Relaxed structures from a DFT study of these cases:
- the reaction Hf(NMe2)4 → C8H23HfN4* + H* (by C-H scission; Hf(NMe2)4 = tetrakis(dimethylamido)hafnium) at a full inhibitor layer of chlorotrimethylsilane (bound by SiMe3Cl → SiC3H8Cl* + ½ H2; 1.9 per nm²) on bare Ru(0001)
- the reaction Hf(NMe2)4 → Hf(NMe2)3* + NMe2* (Hf(NMe2)4 = tetrakis(dimethylamido)hafnium) at a full inhibitor layer of chlorotrimethylsilane (bound by SiMe3Cl → SiC3H8Cl* + ½ H2; 1.9 per nm²) on bare Ru(0001)
- tetrakis(dimethylamido)hafnium adsorbed on a full inhibitor layer of chlorotrimethylsilane (bound by SiMe3Cl → SiC3H8Cl* + ½ H2; 1.9 per nm²), less one molecule per cell, on bare Ru(0001)
- the reaction Hf(NMe2)4 → C8H23HfN4* + H* (by C-H scission; Hf(NMe2)4 = tetrakis(dimethylamido)hafnium) at a full inhibitor layer of chlorotrimethylsilane (bound by SiMe3Cl → SiC3H8Cl* + ½ H2; 1.9 per nm²), less one molecule per cell, on bare Ru(0001)

They can include metastable forms and reference structures, such as a clean host or a free molecule. Learned potentials proposed many of the starting structures, and made any amorphous part.

A slab (C14Cl2H40HfN4Ru100Si2), relaxed in r2SCAN+rVV10 with the first 50 atoms held:
163
Lattice="13.485 0 0 -6.7425 11.6784 0 0 0 27.5" pbc="T T F"
Ru 0 1.557 6
Ru 2.697 1.557 6
Ru 5.394 1.557 6
Ru 8.091 1.557 6
Ru 10.788 1.557 6
Ru -1.349 3.893 6
Ru 1.348 3.893 6
Ru 4.045 3.893 6
Ru 6.742 3.893 6
Ru 9.439 3.893 6
Ru -2.697 6.229 6
Ru 0 6.229 6
Ru 2.697 6.229 6
Ru 5.394 6.229 6
Ru 8.091 6.229 6
Ru -4.046 8.564 6
Ru -1.349 8.564 6
Ru 1.348 8.564 6
Ru 4.045 8.564 6
Ru 6.742 8.564 6
Ru -5.394 10.9 6
Ru -2.697 10.9 6
Ru 0 10.9 6
Ru 2.697 10.9 6
Ru 5.394 10.9 6
Ru 1.348 0.779 8.126
Ru 4.045 0.779 8.126
Ru 6.742 0.779 8.126
Ru 9.439 0.779 8.126
Ru 12.136 0.779 8.126
Ru 0 3.114 8.126
Ru 2.697 3.114 8.126
Ru 5.394 3.114 8.126
Ru 8.091 3.114 8.126
Ru 10.788 3.114 8.126
Ru -1.349 5.45 8.126
Ru 1.348 5.45 8.126
Ru 4.045 5.45 8.126
Ru 6.742 5.45 8.126
Ru 9.439 5.45 8.126
Ru -2.697 7.786 8.126
Ru 0 7.786 8.126
Ru 2.697 7.786 8.126
Ru 5.394 7.786 8.126
Ru 8.091 7.786 8.126
Ru -4.046 10.121 8.126
Ru -1.349 10.121 8.126
Ru 1.348 10.121 8.126
Ru 4.045 10.121 8.126
Ru 6.742 10.121 8.126
Ru 5.382 1.546 10.236
Ru 8.09 1.56 10.249
Ru 10.791 1.576 10.24
Ru -1.357 3.889 10.237
Ru 6.748 3.884 10.242
Ru 9.438 3.879 10.237
Ru 2.699 6.23 10.239
Ru 5.401 6.222 10.198
Ru 8.084 6.227 10.231
Ru -4.029 8.575 10.248
Ru -0.012 10.905 10.2
Ru 5.405 10.886 10.245
Ru 0.014 1.563 10.272
Ru 2.68 1.577 10.279
Ru 1.361 3.877 10.272
Ru 4.038 3.891 10.252
Ru -2.68 6.233 10.251
Ru 0.001 6.228 10.252
Ru -1.352 8.572 10.281
Ru 1.351 8.569 10.253
Ru 4.063 8.556 10.251
Ru 6.735 8.57 10.261
Ru -5.395 10.906 10.256
Ru -2.696 10.895 10.258
Ru 2.7 10.896 10.252
Ru 4.05 0.79 12.28
Ru 9.461 0.767 12.291
Ru 12.122 0.76 12.255
Ru 5.439 3.065 12.274
Ru 8.033 3.084 12.308
Ru 6.736 5.432 12.291
Ru -1.317 5.455 12.274
Ru 1.392 5.473 12.263
Ru 4.056 5.482 12.29
Ru 9.421 5.459 12.292
Ru 2.702 7.785 12.274
Ru 8.115 7.788 12.283
Ru -4.037 10.128 12.288
Ru 1.347 10.131 12.275
Ru 4.033 10.124 12.307
Ru 6.755 10.101 12.287
Ru 1.369 0.707 12.417
Ru 6.75 0.833 12.358
Ru 10.836 3.089 12.383
Ru -0.022 3.171 12.386
Ru 0.063 7.748 12.356
Ru 5.406 7.804 12.436
Ru -1.351 10.179 12.445
Ru 2.77 3.173 12.466
Ru -2.722 7.748 12.459
H 9.394 3.851 13.265
C -0.016 11.045 13.785
C 5.473 6.246 13.936
H 0.966 10.448 14.056
H 4.571 5.634 14.216
H 0.992 7.502 14.244
H 6.401 5.685 14.276
Cl 9.322 6.888 14.273
Si -1.427 8.711 14.252
C 11.492 2.963 14.427
H -1.3 5.455 14.401
Cl 3.59 11.442 14.367
N -0.622 3.428 14.495
N 1.341 0.288 14.591
H -4.369 10.13 14.56
H 6.507 10.53 14.606
H 11.396 1.936 14.772
Hf 1.196 2.365 14.807
H 5.175 3.254 14.797
N 3.051 3.376 14.782
H 2.449 5.419 14.846
Si 5.317 7.948 14.769
H -0.252 11.409 14.794
H -3.341 11.548 14.83
H 4.348 1.703 14.892
H 0.402 5.233 14.883
C 0.218 7.959 14.906
H 12.758 0.498 14.972
H 10.837 3.6 15.031
C -0.592 4.796 14.971
C -4.321 11.126 15.056
C 6.825 11.457 15.118
C 4.292 2.742 15.225
H 2.887 7.655 15.234
H 0.742 8.768 15.423
C 2.885 4.659 15.502
H -0.049 7.187 15.628
H 7.632 8.58 15.582
C 3.736 8.086 15.765
H 3.847 5.043 15.851
H -3.302 9.03 15.945
H -0.931 4.855 16.016
C 6.685 8.278 16.021
C -2.22 8.948 15.957
H 3.501 9.135 15.96
H -4.402 10.942 16.136
H 6.911 11.251 16.192
H 4.392 2.776 16.318
H 2.247 4.532 16.388
H -1.803 9.846 16.426
H 6.855 7.356 16.587
H -1.959 8.097 16.59
H 3.847 7.577 16.729
H 6.359 9.042 16.729
N 0.854 2.308 16.854
H -1.18 2.822 16.976
H 2.805 1.551 17.137
C -0.353 2.519 17.62
C 1.91 1.809 17.711
H -0.665 1.601 18.144
H 1.602 0.901 18.255
H -0.219 3.293 18.394
H 2.213 2.549 18.47

A slab (C6Cl2H16Ru100Si2), relaxed in r2SCAN+rVV10 with the first 50 atoms held:
126
Lattice="13.485 0 0 -6.7425 11.6784 0 0 0 25" pbc="T T F"
Ru 0 1.557 6
Ru 2.697 1.557 6
Ru 5.394 1.557 6
Ru 8.091 1.557 6
Ru 10.788 1.557 6
Ru -1.349 3.893 6
Ru 1.348 3.893 6
Ru 4.045 3.893 6
Ru 6.742 3.893 6
Ru 9.439 3.893 6
Ru -2.697 6.229 6
Ru 0 6.229 6
Ru 2.697 6.229 6
Ru 5.394 6.229 6
Ru 8.091 6.229 6
Ru -4.046 8.564 6
Ru -1.349 8.564 6
Ru 1.348 8.564 6
Ru 4.045 8.564 6
Ru 6.742 8.564 6
Ru -5.394 10.9 6
Ru -2.697 10.9 6
Ru 0 10.9 6
Ru 2.697 10.9 6
Ru 5.394 10.9 6
Ru 1.348 0.779 8.126
Ru 4.045 0.779 8.126
Ru 6.742 0.779 8.126
Ru 9.439 0.779 8.126
Ru 12.136 0.779 8.126
Ru 0 3.114 8.126
Ru 2.697 3.114 8.126
Ru 5.394 3.114 8.126
Ru 8.091 3.114 8.126
Ru 10.788 3.114 8.126
Ru -1.349 5.45 8.126
Ru 1.348 5.45 8.126
Ru 4.045 5.45 8.126
Ru 6.742 5.45 8.126
Ru 9.439 5.45 8.126
Ru -2.697 7.786 8.126
Ru 0 7.786 8.126
Ru 2.697 7.786 8.126
Ru 5.394 7.786 8.126
Ru 8.091 7.786 8.126
Ru -4.046 10.121 8.126
Ru -1.349 10.121 8.126
Ru 1.348 10.121 8.126
Ru 4.045 10.121 8.126
Ru 6.742 10.121 8.126
Ru 5.393 1.551 10.245
Ru 6.75 3.891 10.247
Ru 9.447 3.879 10.241
Ru -2.684 6.229 10.242
Ru 5.398 6.215 10.201
Ru 8.082 6.219 10.238
Ru -4.034 8.575 10.247
Ru -0.002 10.913 10.198
Ru 0.01 1.562 10.252
Ru 2.692 1.565 10.256
Ru 8.085 1.555 10.265
Ru 10.803 1.567 10.25
Ru -1.344 3.893 10.26
Ru 1.351 3.894 10.252
Ru 4.042 3.897 10.253
Ru -0.009 6.229 10.264
Ru 2.704 6.231 10.256
Ru -1.353 8.571 10.275
Ru 1.348 8.563 10.268
Ru 4.051 8.563 10.261
Ru 6.734 8.571 10.253
Ru -5.396 10.904 10.263
Ru -2.696 10.895 10.255
Ru 2.7 10.899 10.262
Ru 5.408 10.898 10.251
Ru 1.378 0.776 12.302
Ru 4.007 0.806 12.3
Ru 9.48 0.804 12.304
Ru 12.151 0.783 12.317
Ru 0.013 3.132 12.301
Ru 2.709 3.115 12.302
Ru 5.41 3.066 12.294
Ru 8.079 3.115 12.293
Ru 10.788 3.145 12.296
Ru -1.311 5.402 12.303
Ru 1.358 5.432 12.295
Ru 4.039 5.445 12.338
Ru 6.719 5.431 12.317
Ru 9.443 5.423 12.293
Ru 2.685 7.794 12.296
Ru 8.106 7.802 12.286
Ru 1.363 10.124 12.31
Ru 4.056 10.127 12.323
Ru 6.79 10.116 12.303
Ru -4.057 10.168 12.308
Ru 6.749 0.849 12.379
Ru 0.031 7.74 12.362
Ru -2.742 7.758 12.441
Ru 5.39 7.791 12.377
Ru -1.337 10.179 12.41
C 0.003 11.018 13.765
C 5.418 6.331 13.984
H 0.99 10.39 14.063
Cl 9.341 6.883 14.249
Cl 10.804 0.074 14.271
H 4.521 5.733 14.331
Si -1.607 8.836 14.272
H 6.345 5.824 14.369
H 0.602 7.377 14.37
Si 5.152 8.118 14.67
H -0.231 11.381 14.773
C -0.165 7.857 15.025
H 2.765 7.57 15.072
H 7.472 8.742 15.366
H -3.535 9.856 15.475
H -0.592 7.029 15.598
C 3.524 8.164 15.592
H 0.407 8.511 15.691
H 3.149 9.186 15.68
C 6.471 8.832 15.786
C -2.58 9.415 15.769
H 6.264 9.895 15.942
H -2.005 10.183 16.296
H -2.765 8.594 16.466
H 3.648 7.752 16.599
H 6.445 8.342 16.764
